Relaxed structures from a DFT study of one W atom on free-standing pristine monolayer 1T-HfSe2

They can include metastable forms and reference structures, such as a clean host or a free molecule. Learned potentials proposed many of the starting structures, and made any amorphous part.

A slab (Hf16Se32W, net moment 2 μB), relaxed in r2SCAN+rVV10:
49
Lattice="15.019 0 0 -7.5095 13.0068 0 0 0 17" pbc="T T F"
Se -4.303 12.596 6.589
Se 6.12 12.618 6.559
Se 0.914 2.332 6.834
Se 4.778 2.77 6.834
Se 12.073 2.776 6.839
Se -0.967 5.928 6.819
Se 2.796 5.927 6.816
Se 0.916 9.222 6.816
Se 8.426 2.781 6.927
Se -2.923 9.2 6.935
Se 4.755 9.198 6.929
Se -0.95 12.475 6.944
Se 2.786 12.475 6.941
Se 6.604 6.1 6.979
Se 10.248 6.104 6.983
Se 8.417 9.865 7.472
W -6.61 12.574 7.571
Hf 0.916 4.853 8.336
Hf 2.934 1.579 8.394
Hf 13.914 1.577 8.401
Hf 4.66 4.83 8.411
Hf 12.192 4.83 8.419
Hf -0.949 8.152 8.384
Hf 2.783 8.154 8.383
Hf 0.924 11.354 8.439
Hf 6.596 1.631 8.456
Hf 10.261 1.626 8.454
Hf 8.428 4.931 8.549
Hf -2.932 11.436 8.475
Hf 4.798 11.437 8.46
Hf -4.604 8.134 8.631
Hf 6.436 8.128 8.626
Hf 8.413 11.062 9.759
Se 0.919 0.682 9.945
Se -0.958 3.803 9.93
Se 2.792 3.801 9.925
Se 0.918 6.951 9.899
Se 4.7 0.538 10.041
Se 12.149 0.532 10.04
Se 8.427 0.552 10.024
Se 6.524 3.817 10.028
Se 10.326 3.817 10.031
Se -2.745 7.028 10.039
Se 4.575 7.023 10.033
Se -0.911 10.248 9.957
Se 2.754 10.251 9.952
Se 8.424 7.118 10.096
Se -4.301 10.187 10.436
Se 6.12 10.174 10.441
